Relaxed structures: Pnma NdScO3(001) on I-42d CuInSe2(110)

2 cells of NdScO3(001) on 2 of CuInSe2(110), with [010] along [1-10]; the film is strained by +2.2% and +0.2% in the plane and −0.5% along its normal. The learned potential PET-MAD placed the film on the substrate, for up to three pairs of terminations. DFT then relaxed up to 6 Å on each side of the interface, with the rest of the substrate held and the rest of the film rigid, and the same atoms of each slab alone.

The interface (22 Cu, 22 In, 28 Nd, 84 O, 28 Sc and 44 Se atoms), relaxed in r2SCAN+rVV10:
228
Lattice="4.7131 6.689 0 -9.4933 6.689 0 0 0 53.76" pbc="T T F"
Se -6.941 7.616 6.539
Se 0.162 7.616 6.539
Se -2.388 4.078 6.706
Se -4.778 10.767 6.706
In -9.012 6.515 7.41
In -1.908 6.515 7.41
Cu -6.826 9.763 7.427
Cu 0.277 9.763 7.427
Cu -6.184 6.815 8.648
Cu 0.919 6.815 8.648
Se -5.91 4.343 8.751
Se 1.193 4.343 8.751
In -1.187 3.265 8.853
In -3.577 9.954 8.853
Se -3.761 7.378 8.983
Se 3.342 7.378 8.983
Se -7.209 7.451 10.752
Se -0.106 7.451 10.752
In -4.744 3.377 10.875
In 2.359 3.377 10.875
Cu -2.399 6.683 10.858
Cu 4.705 6.683 10.858
Se -2.302 4.273 11.009
Se -4.692 10.962 11.009
Se -1.115 0.937 12.8
Se -3.506 7.626 12.8
Cu -1.195 3.345 12.923
In -5.942 6.689 12.923
In 1.161 6.689 12.923
Cu -3.585 10.034 12.923
Se 1.099 4.08 13.047
Se -1.291 10.769 13.047
Se -2.453 4.08 14.845
Se -4.843 10.769 14.845
In 0 0 14.969
Cu -4.747 3.344 14.969
Cu 2.357 3.344 14.969
In -2.39 6.689 14.969
Se -7.057 7.626 15.092
Se 0.046 7.626 15.092
Se -5.862 4.282 16.891
Se 1.241 4.282 16.891
In -1.195 3.345 17.015
Cu -5.942 6.689 17.015
Cu 1.161 6.689 17.015
In -3.585 10.034 17.015
Se -3.648 7.424 17.138
Se 3.455 7.424 17.138
Se -7.199 7.424 18.937
Se -0.096 7.424 18.937
Cu 0 0 19.06
In -4.747 3.344 19.06
In 2.357 3.344 19.06
Cu -2.39 6.689 19.06
Se -2.31 4.282 19.184
Se -4.701 10.971 19.184
Se -1.115 0.937 20.982
Se -3.506 7.626 20.982
Cu -1.195 3.345 21.106
In -5.942 6.689 21.106
In 1.161 6.689 21.106
Cu -3.585 10.034 21.106
Se 1.099 4.08 21.23
Se -1.291 10.769 21.23
Se -2.476 4.082 22.983
Se -4.894 10.749 22.99
In -9.447 6.665 23.131
Cu -0.025 9.992 23.132
Cu 2.291 3.398 23.211
In -2.405 6.684 23.182
Se 0.04 7.613 23.273
Se -7.049 7.68 23.262
Se -5.892 4.316 24.975
In -1.236 3.286 25.116
Se 1.148 4.4 25.102
Cu -5.884 6.703 25.116
In -3.53 9.958 25.057
Cu 1.123 6.81 25.262
Se 3.466 7.383 25.295
Se -3.591 7.38 25.429
In -7.072 9.886 26.996
Cu 0.101 1.331 27.081
Se -2.47 4.189 27.179
Se -7.059 7.316 27.157
Se 0.011 7.623 27.198
Se -4.72 10.908 27.167
Cu -2.144 6.564 27.312
In -0.544 10.223 27.373
O -5.167 5.26 28.619
O -0.314 2.317 28.687
O -2.212 9.599 28.657
O 2.199 6.086 28.871
O 2.201 3.381 29.123
Nd 0.181 4.829 29.224
Nd -4.555 8.249 29.16
O -2.735 6.839 29.299
Nd 2.307 8.281 29.42
Nd -2.547 11.697 29.606
Sc -3.506 4.903 29.739
Sc -8.242 8.238 29.728
Sc -1.162 8.209 29.747
Sc -5.952 11.654 29.725
O 0.414 9.621 30.096
O -4.447 13.076 30.118
O -1.663 4.254 30.626
O -6.368 7.52 30.56
O -4.565 10.104 30.561
O 0.009 6.692 30.674
O 0.721 2.343 31.439
O 2.71 5.12 31.507
O -4.076 5.589 31.477
O -2.018 8.536 31.492
O 2.69 8.027 31.699
O -2.082 11.403 31.787
Sc -1.016 3.15 32.313
Nd -1.947 6.288 32.286
Sc -5.738 6.492 32.334
Sc 1.322 6.477 32.336
Nd -6.681 9.635 32.328
Sc -3.407 9.813 32.359
Nd 4.601 6.681 32.511
Nd -0.116 10.009 32.479
O -4.768 8.287 32.938
O -0.037 4.942 32.962
O -2.661 3.701 33.527
O -7.407 7.077 33.516
O 0.242 7.854 33.521
O -4.53 11.192 33.514
O -0.307 2.044 33.97
O -5.054 5.389 33.97
O 2.584 6.234 34.003
O -2.163 9.579 34.003
O -2.4 6.62 34.539
O -7.146 9.965 34.539
Nd 2.279 8.337 35.04
Nd -2.468 11.682 35.04
Sc -3.446 4.838 35.143
Sc -8.193 8.182 35.143
Sc -1.089 8.184 35.143
Sc -5.835 11.529 35.143
Nd 0.292 4.685 35.25
Nd -4.455 8.029 35.25
O 0.223 9.749 35.748
O -4.523 13.093 35.748
O -1.837 4.291 36.32
O -0.012 6.789 36.288
O -6.584 7.635 36.32
O -4.759 10.133 36.288
O 0.534 2.618 36.736
O -4.213 5.963 36.736
O 2.361 5.119 36.77
O -2.385 8.463 36.77
O 2.594 8.078 37.31
O -2.152 11.422 37.31
Nd -2.085 6.358 37.811
Nd -6.831 9.702 37.811
Sc -1.072 3.166 37.914
Sc -5.819 6.51 37.914
Sc 1.285 6.513 37.916
Sc -3.461 9.857 37.916
Nd 4.65 6.665 38.017
Nd -0.097 10.009 38.017
O -0.027 4.949 38.52
O -4.774 8.293 38.52
O -2.681 3.717 39.088
O -7.427 7.062 39.088
O 0.205 7.904 39.055
O -4.542 11.249 39.055
O -0.307 2.044 39.513
O -5.054 5.389 39.513
O 2.584 6.234 39.546
O -2.163 9.579 39.546
O -2.4 6.62 40.082
O -7.146 9.965 40.082
Nd 2.279 8.337 40.583
Nd -2.468 11.682 40.583
Sc -3.446 4.838 40.686
Sc -8.193 8.182 40.686
Sc -1.089 8.184 40.686
Sc -5.835 11.529 40.686
Nd 0.292 4.685 40.792
Nd -4.455 8.029 40.792
O 0.223 9.749 41.29
O -4.523 13.093 41.29
O -0.012 6.789 41.831
O -4.759 10.133 41.831
O -1.837 4.291 41.863
O -6.584 7.635 41.863
O 0.537 2.6 42.301
O 2.371 5.157 42.316
O -4.21 5.945 42.301
O -2.375 8.502 42.316
O 2.589 8.083 42.951
O -2.157 11.428 42.951
Nd -2.076 6.364 43.409
Nd -6.823 9.709 43.409
Sc -1.091 3.164 43.506
Sc -5.838 6.508 43.506
Sc 1.276 6.509 43.495
Sc -3.471 9.854 43.495
Nd 4.567 6.691 43.606
Nd -0.18 10.036 43.606
O -0.098 4.969 44.065
O -4.845 8.314 44.065
O -2.744 3.962 44.511
O -7.49 7.306 44.511
O -0.046 7.796 44.493
O -4.792 11.141 44.493
O -0.353 2.14 45.175
O -5.1 5.484 45.175
O 2.486 6.166 45.171
O -2.261 9.51 45.171
O 2.232 3.329 46.095
O -2.515 6.673 46.095
Sc -3.34 4.713 46.238
Sc -8.087 8.058 46.238
Sc -0.947 8.11 46.228
Sc -5.694 11.454 46.228
Nd 0.185 4.769 46.354
Nd -4.562 8.114 46.354
Nd 2.271 8.305 46.413
Nd -2.475 11.65 46.413
O 0.22 9.749 46.614
O -4.526 13.094 46.614
O 0.44 6.926 47.142
O -4.307 10.27 47.142
O -1.757 3.808 47.151
O -6.504 7.152 47.151

The strained slab of Pnma NdScO3(001) alone (28 Nd, 84 O and 28 Sc atoms), relaxed in r2SCAN+rVV10:
140
Lattice="4.7131 6.689 0 -9.4933 6.689 0 0 0 32" pbc="T T F"
O -0.394 2.497 6.88
O -5.141 5.841 6.88
O 2.159 6.117 6.888
O -2.588 9.462 6.888
O -2.413 6.633 7.376
O -7.16 9.977 7.376
Nd 2.36 8.271 7.639
Nd -2.386 11.615 7.639
Nd 0.382 4.66 7.692
Sc -3.538 4.961 7.748
Nd -4.364 8.004 7.692
Sc -8.284 8.306 7.748
Sc -1.218 8.252 7.757
Sc -5.965 11.596 7.757
O 0.377 9.669 7.989
O -4.369 13.014 7.989
O -1.762 4.223 8.802
O 0.072 6.823 8.804
O -6.509 7.568 8.802
O -4.675 10.168 8.804
O 0.654 2.423 9.47
O 2.593 5.165 9.488
O -4.093 5.767 9.47
O -2.154 8.51 9.488
O 2.717 8.02 9.848
O -2.029 11.365 9.848
Nd -1.945 6.3 10.319
Nd -6.691 9.644 10.319
Sc -1.043 3.161 10.447
Sc -5.79 6.506 10.448
Sc 1.308 6.51 10.461
Sc -3.438 9.855 10.461
Nd 4.631 6.67 10.558
Nd -0.116 10.015 10.558
O -0.035 4.952 11.029
O -4.782 8.296 11.029
O -2.695 3.689 11.619
O -7.442 7.034 11.619
O 0.239 7.896 11.606
O -4.508 11.24 11.606
O -0.298 2.039 12.055
O -5.045 5.384 12.055
O 2.593 6.229 12.088
O -2.154 9.574 12.088
O -2.391 6.615 12.623
O -7.137 9.96 12.623
Nd 2.288 8.332 13.124
Nd -2.459 11.677 13.124
Sc -3.437 4.832 13.228
Sc -8.184 8.177 13.228
Sc -1.08 8.179 13.228
Sc -5.826 11.524 13.228
Nd 0.301 4.679 13.334
Nd -4.446 8.024 13.334
O 0.232 9.744 13.832
O -4.514 13.088 13.832
O -1.828 4.286 14.405
O -0.003 6.784 14.373
O -6.575 7.63 14.405
O -4.75 10.128 14.373
O 0.543 2.613 14.82
O -4.204 5.958 14.82
O 2.37 5.114 14.855
O -2.376 8.458 14.855
O 2.603 8.073 15.395
O -2.143 11.417 15.395
Nd -2.076 6.353 15.895
Nd -6.822 9.697 15.895
Sc -1.063 3.161 15.999
Sc -5.81 6.505 15.999
Sc 1.294 6.508 16
Sc -3.452 9.852 16
Nd 4.659 6.659 16.102
Nd -0.088 10.004 16.102
O -0.018 4.944 16.605
O -4.765 8.288 16.605
O 0.214 7.899 17.14
O -4.533 11.244 17.14
O -2.672 3.712 17.172
O -7.418 7.057 17.172
O -0.298 2.039 17.598
O -5.045 5.384 17.598
O 2.593 6.229 17.631
O -2.154 9.574 17.631
O -2.391 6.615 18.166
O -7.137 9.96 18.166
Nd 2.288 8.332 18.667
Nd -2.459 11.677 18.667
Sc -3.437 4.832 18.771
Sc -8.184 8.177 18.771
Sc -1.08 8.179 18.77
Sc -5.826 11.524 18.77
Nd 0.301 4.679 18.877
Nd -4.446 8.024 18.877
O 0.232 9.744 19.375
O -4.514 13.088 19.375
O -1.828 4.286 19.947
O -0.003 6.784 19.916
O -6.575 7.63 19.947
O -4.75 10.128 19.916
O 0.546 2.595 20.386
O 2.38 5.152 20.401
O -4.201 5.94 20.386
O -2.366 8.496 20.401
O 2.598 8.078 21.035
O -2.148 11.423 21.035
Nd -2.067 6.359 21.494
Nd -6.814 9.704 21.494
Sc -1.082 3.158 21.591
Sc -5.829 6.503 21.591
Sc 1.285 6.504 21.58
Sc -3.462 9.849 21.58
Nd 4.576 6.686 21.691
Nd -0.171 10.031 21.691
O -0.089 4.964 22.149
O -4.836 8.309 22.149
O -2.735 3.957 22.596
O -7.481 7.301 22.596
O -0.037 7.791 22.578
O -4.783 11.136 22.578
O -0.344 2.135 23.259
O -5.091 5.479 23.259
O 2.494 6.161 23.256
O -2.252 9.505 23.256
O 2.241 3.324 24.179
O -2.506 6.668 24.179
Sc -3.332 4.708 24.323
Sc -8.078 8.053 24.323
Sc -0.938 8.104 24.312
Sc -5.685 11.449 24.312
Nd 0.193 4.764 24.439
Nd -4.553 8.109 24.439
Nd 2.28 8.3 24.498
Nd -2.466 11.645 24.498
O 0.229 9.744 24.699
O -4.517 13.089 24.699
O -1.748 3.802 25.236
O 0.449 6.921 25.226
O -6.495 7.147 25.236
O -4.298 10.265 25.226
